Relaxed crystal structures

IrInSb (F-43m), relaxed in r2SCAN:
{"group": "F-43m", "cell": {"a": 6.37}, "sites": [["Ir", "4c", 0.25, 0.25, 0.25], ["In", "4a", 0, 0, 0], ["Sb", "4b", 0.5, 0.5, 0.5]]}

IrCuGa2 (Fm-3m), relaxed in r2SCAN:
{"group": "Fm-3m", "cell": {"a": 6.024}, "sites": [["Ir", "4a", 0, 0, 0], ["Cu", "4b", 0.5, 0.5, 0.5], ["Ga", "8c", 0.25, 0.25, 0.25]]}

LiIrGa2 (Fm-3m), relaxed in LDA:
{"group": "Fm-3m", "cell": {"a": 5.957}, "sites": [["Ir", "4a", 0, 0, 0], ["Li", "4b", 0.5, 0.5, 0.5], ["Ga", "8c", 0.25, 0.25, 0.25]]}

IrGaSn2 (Cmce), relaxed in r2SCAN:
{"group": "Cmce", "cell": {"a": 17.327, "b": 6.196, "c": 6.201}, "sites": [["Ir", "8d", 0.0807, 0, 0], ["Ga", "8f", 0, 0.2447, 0.2542], ["Sn", "16g", 0.169, 0.329, 0.1721]]}

IrSn2Ge (Cmce), relaxed in r2SCAN:
{"group": "Cmce", "cell": {"a": 17.056, "b": 6.156, "c": 6.162}, "sites": [["Ir", "8d", 0.0787, 0, 0], ["Ge", "8f", 0, 0.1504, 0.3503], ["Sn", "16g", 0.1667, 0.3272, 0.1746]]}

IrSn3 (Cmce), relaxed in r2SCAN:
{"group": "Cmce", "cell": {"a": 17.267, "b": 6.368, "c": 6.377}, "sites": [["Ir", "8d", 0.0838, 0, 0], ["Sn", "8f", 0, 0.1585, 0.3416], ["Sn", "16g", 0.1683, 0.3262, 0.1751]]}

IrSn2Sb (Cmce), relaxed in r2SCAN:
{"group": "Cmce", "cell": {"a": 17.551, "b": 6.375, "c": 6.395}, "sites": [["Ir", "8d", 0.0851, 0, 0], ["Sb", "8f", 0, 0.163, 0.3366], ["Sn", "16g", 0.1694, 0.3303, 0.1723]]}

IrSn2Ge (P21/c), relaxed in r2SCAN:
{"group": "P2_1/c", "cell": {"a": 8.832, "b": 6.033, "c": 6.529, "beta": 104.79}, "sites": [["Ir", "4e", 0.1562, 0.0163, 0.1395], ["Sn", "4e", 0.3215, 0.6911, 0.0023], ["Sn", "4e", 0.3402, 0.1739, 0.8724], ["Ge", "4e", 0.0217, 0.1791, 0.401]]}

IrSn2Si (P21/c), relaxed in r2SCAN:
{"group": "P2_1/c", "cell": {"a": 8.744, "b": 5.892, "c": 6.52, "beta": 103.66}, "sites": [["Ir", "4e", 0.1473, 0.0201, 0.1454], ["Sn", "4e", 0.3172, 0.6885, 0.0087], ["Sn", "4e", 0.3407, 0.1747, 0.8775], ["Si", "4e", 0.024, 0.1801, 0.4093]]}

Ir2Sn4GeSi (P21), relaxed in r2SCAN:
{"group": "P2_1", "cell": {"a": 8.796, "b": 5.952, "c": 6.541, "beta": 104.26}, "sites": [["Ir", "2a", 0.1478, 0.018, 0.8975], ["Ir", "2a", 0.845, 0.9811, 0.6118], ["Sn", "2a", 0.317, 0.6917, 0.7547], ["Sn", "2a", 0.6787, 0.3099, 0.7458], ["Sn", "2a", 0.338, 0.1763, 0.6277], ["Sn", "2a", 0.657, 0.8251, 0.875], ["Si", "2a", 0.0273, 0.1917, 0.1513], ["Ge", "2a", 0.9815, 0.8325, 0.3416]]}

Ir2Sn4GeSi (P21), relaxed in LDA:
{"group": "P2_1", "cell": {"a": 8.657, "b": 5.928, "c": 6.399, "beta": 104.8}, "sites": [["Ir", "2a", 0.1492, 0.018, 0.8929], ["Ir", "2a", 0.8439, 0.985, 0.6159], ["Sn", "2a", 0.3181, 0.685, 0.7591], ["Sn", "2a", 0.6766, 0.3195, 0.7411], ["Sn", "2a", 0.3377, 0.1707, 0.6224], ["Sn", "2a", 0.6564, 0.8327, 0.8791], ["Si", "2a", 0.0258, 0.1909, 0.1471], ["Ge", "2a", 0.9834, 0.8365, 0.3462]]}

IrPbSnGe (P21/c), relaxed in r2SCAN:
{"group": "P2_1/c", "cell": {"a": 9.048, "b": 6.062, "c": 6.684, "beta": 103.76}, "sites": [["Ir", "4e", 0.1474, 0.0133, 0.1395], ["Sn", "4e", 0.298, 0.6954, -0.0113], ["Pb", "4e", 0.353, 0.1775, 0.8571], ["Ge", "4e", 0.027, 0.1815, 0.4057]]}

Ir2PbSn3Ge2 (P21), relaxed in r2SCAN:
{"group": "P2_1", "cell": {"a": 8.916, "b": 6.06, "c": 6.595, "beta": 104.26}, "sites": [["Ir", "2a", 0.1516, 0.015, 0.8894], ["Ir", "2a", 0.847, 0.9851, 0.6107], ["Sn", "2a", 0.317, 0.6872, 0.7541], ["Sn", "2a", 0.695, 0.3037, 0.7607], ["Pb", "2a", 0.3526, 0.1703, 0.6158], ["Sn", "2a", 0.6612, 0.8233, 0.886], ["Ge", "2a", 0.024, 0.1803, 0.1548], ["Ge", "2a", 0.9759, 0.8194, 0.348]]}

Ir2PbSn3Ge2 (P21), relaxed in r2SCAN:
{"group": "P2_1", "cell": {"a": 8.836, "b": 6.219, "c": 6.226, "beta": 90.26}, "sites": [["Ir", "2a", 0.1522, 0, -0.0021], ["Ir", "2a", 0.1508, 0.5065, 0.5014], ["Ge", "2a", 0.0044, 0.2524, 0.2452], ["Ge", "2a", 0.0001, 0.7558, 0.2526], ["Pb", "2a", 0.3462, 0.1749, 0.3301], ["Sn", "2a", 0.3339, 0.6776, 0.1775], ["Sn", "2a", 0.3252, 0.8174, 0.6866], ["Sn", "2a", 0.3332, 0.3221, 0.8269]]}

Ir2PbSn3Ge2 (P21/c), relaxed in r2SCAN:
{"group": "P2_1/c", "cell": {"a": 17.891, "b": 6.043, "c": 6.612, "beta": 104.31}, "sites": [["Ir", "4e", 0.3205, 0.0122, 0.1341], ["Sn", "4e", 0.3985, 0.694, 0.9876], ["Pb", "4e", 0.4252, 0.1774, 0.8536], ["Ge", "4e", 0.2583, 0.1841, 0.3967], ["Ir", "4e", 0.1688, 0.9823, 0.855], ["Sn", "4e", 0.0889, 0.3054, 0.9991], ["Sn", "4e", 0.0785, 0.825, 0.1237], ["Ge", "4e", 0.234, 0.8238, 0.5901]]}
